Relaxed surfaces of CSc4S2 (R-3m)

Miller indices refer to the conventional cell with roughly a = 3.5 Å, c = 33.5 Å. A slab's termination, or an adsorbate's site, needn't be the most stable one. Unless it was free, the lattice is the bulk crystal's, which may come from another functional.

A (01-18) slab (5 C, 10 S and 20 Sc atoms, net moment 6.8 μB), relaxed in r2SCAN:
35
Lattice="3.48 0 0 0 14.203 0 0 0 25.1349" pbc="T T F"
S 1.74 12.623 7.285
S 1.74 5.538 7.381
Sc 0 3.698 7.621
Sc 0 10.539 7.629
Sc 0 0.262 7.732
C 1.74 9.094 7.783
Sc 0 7.517 7.859
Sc 1.74 1.955 9.915
Sc 1.74 8.942 10.021
Sc 1.74 12.888 9.987
S 0 3.851 10.08
C 0 7.368 10.11
S 0 10.992 10.116
Sc 1.74 5.824 10.241
Sc 0 7.234 12.439
Sc 0 0.185 12.454
S 1.74 2.08 12.505
C 1.74 5.676 12.567
S 1.74 9.273 12.63
Sc 0 4.119 12.695
Sc 0 11.168 12.681
Sc 1.74 5.529 14.894
S 0 0.361 15.018
C 0 3.985 15.025
Sc 1.74 2.411 15.114
S 0 7.502 15.054
Sc 1.74 12.668 15.148
Sc 1.74 9.398 15.22
Sc 0 3.836 17.276
C 1.74 2.259 17.351
Sc 0 11.091 17.403
Sc 0 0.814 17.505
Sc 0 7.654 17.514
S 1.74 5.815 17.754
S 1.74 12.933 17.85

A (0 1 -1 11) slab (5 C, 10 S and 20 Sc atoms, net moment 4.6 μB), relaxed in r2SCAN:
35
Lattice="3.48 0 0 1.74 16.1012 0 0 0 25.5416" pbc="T T F"
Sc 1.74 6.313 7.58
S 3.48 8.134 7.641
Sc 1.74 9.974 8.437
C 3.48 11.521 8.614
S 3.48 15.03 8.61
Sc 1.74 12.972 8.689
Sc 3.48 0.644 9.358
Sc 3.48 4.069 9.611
S 1.74 5.948 9.995
Sc 3.48 7.894 10.499
C 1.74 9.437 10.624
Sc 3.48 11.01 10.792
S 1.74 13.021 11.224
Sc 3.48 14.912 11.338
Sc 1.74 2.031 11.748
S 3.48 3.868 12.144
Sc 1.74 5.832 12.644
C 3.48 7.382 12.771
Sc 1.74 8.932 12.898
S 3.48 10.896 13.398
Sc 1.74 12.733 13.793
Sc 1.74 15.953 14.204
S 1.74 1.743 14.317
Sc 3.48 3.754 14.75
C 1.74 5.327 14.917
Sc 3.48 6.87 15.043
S 1.74 8.816 15.547
Sc 3.48 10.695 15.931
Sc 3.48 14.12 16.184
Sc 1.74 1.792 16.853
C 3.48 3.243 16.928
S 1.74 15.835 16.931
Sc 1.74 4.79 17.104
S 3.48 6.63 17.901
Sc 1.74 8.451 17.962

A (0001) slab (1 C, 2 S and 4 Sc atoms, net moment 0.1 μB), relaxed in r2SCAN:
7
Lattice="3.48 0 0 -1.74 3.0137 0 0 0 24.0179" pbc="T T F"
Sc 0 0 7.437
S 1.74 1.005 9.05
Sc 0 2.009 10.805
C 0 0 12.009
Sc 1.74 1.005 13.213
S 0 2.009 14.968
Sc 0 0 16.581

A (0001) slab (1 C, 2 S and 4 Sc atoms, net moment 3.2 μB), relaxed in r2SCAN:
7
Lattice="3.48 0 0 -1.74 3.0137 0 0 0 24.0179" pbc="T T F"
Sc 0 0 7.521
S 1.74 1.005 9.052
Sc 0 2.009 10.812
C 0 0 12.009
Sc 1.74 1.005 13.206
S 0 2.009 14.966
Sc 0 0 16.497

A (0 1 -1 14) slab (6 C, 12 S and 24 Sc atoms, net moment 4.4 μB), relaxed in r2SCAN:
42
Lattice="3.48 0 0 0 18.3013 0 0 0 26.432" pbc="T T F"
S 0 17.43 7.406
Sc 1.74 0.74 7.86
Sc 0 9.664 8.392
C 1.74 11.044 8.66
Sc 1.74 3.753 8.854
Sc 0 12.56 8.959
S 0 5.551 9.142
S 1.74 14.501 9.144
Sc 0 16.294 9.665
Sc 1.74 7.273 10.176
C 0 8.809 10.435
Sc 0 1.399 10.585
Sc 1.74 10.347 10.833
S 1.74 3.159 11.254
S 0 12.279 11.457
Sc 1.74 14.134 11.794
Sc 0 4.99 11.952
C 1.74 6.51 12.281
Sc 1.74 17.228 12.433
Sc 0 8.038 12.648
S 0 0.734 13.041
S 1.74 9.939 13.391
Sc 1.74 2.635 13.784
Sc 0 11.747 13.999
C 0 4.163 14.151
Sc 1.74 5.683 14.48
Sc 0 14.841 14.638
S 1.74 16.696 14.975
S 0 7.515 15.178
Sc 0 0.326 15.599
Sc 1.74 9.274 15.847
C 1.74 1.864 15.997
Sc 0 3.4 16.256
Sc 1.74 12.68 16.767
S 1.74 5.122 17.29
S 0 14.474 17.288
Sc 1.74 16.415 17.473
Sc 0 6.92 17.578
C 0 17.931 17.772
Sc 1.74 1.009 18.04
Sc 0 9.933 18.572
S 1.74 11.545 19.026

A (0 1 -1 14) slab (6 C, 12 S and 24 Sc atoms, net moment 8 μB), relaxed in r2SCAN:
42
Lattice="3.48 0 0 0 18.3013 0 0 0 27.6922" pbc="T T F"
Sc 0 1.428 7.633
S 1.74 3.239 7.903
Sc 0 4.953 8.909
C 1.74 6.475 9.266
Sc 1.74 17.405 9.305
Sc 0 7.9 9.503
S 1.74 9.956 9.665
S 0 0.82 10.014
Sc 0 11.57 10.597
Sc 1.74 2.662 10.72
C 0 4.174 11.031
Sc 0 14.915 11.298
Sc 1.74 5.717 11.367
S 1.74 16.724 11.792
S 0 7.655 12.028
Sc 1.74 9.512 12.361
Sc 0 0.322 12.601
C 1.74 1.866 12.912
Sc 1.74 12.637 13.144
Sc 0 3.384 13.232
S 0 14.422 13.76
S 1.74 5.288 13.932
Sc 0 7.073 14.548
Sc 1.74 16.326 14.46
C 0 17.844 14.78
Sc 1.74 1.087 15.091
Sc 0 10.198 15.331
S 1.74 12.055 15.664
S 0 2.987 15.901
Sc 0 13.994 16.325
Sc 1.74 4.795 16.394
C 1.74 15.537 16.661
Sc 0 17.048 16.972
Sc 1.74 8.14 17.095
S 1.74 0.589 17.678
S 0 9.754 18.027
Sc 1.74 11.81 18.19
Sc 0 2.305 18.387
C 0 13.236 18.426
Sc 1.74 14.757 18.783
S 0 16.471 19.79
Sc 1.74 18.283 20.059
